Relaxed surfaces of Nb3C4Hf2Sn2 (P-3m1)

Miller indices refer to the conventional cell with roughly a = 3.2 Å, c = 19.0 Å. A slab's termination, or an adsorbate's site, needn't be the most stable one. Unless it was free, the lattice is the bulk crystal's, which may come from another functional.

A (0001) slab (4 C, 2 Hf, 3 Nb and 2 Sn atoms), relaxed in r2SCAN:
11
Lattice="3.2117 0 0 -1.6058 2.7814 0 0 0 30.2828" pbc="T T F"
Sn 0 1.854 7.448
Nb 1.606 0.927 9.957
C 0 0 11.113
Hf 0 1.854 12.51
C 1.606 0.927 13.869
Nb 0 0 15.141
C 0 1.854 16.414
Hf 1.606 0.927 17.772
C 0 0 19.17
Nb 0 1.854 20.326
Sn 1.606 0.927 22.835
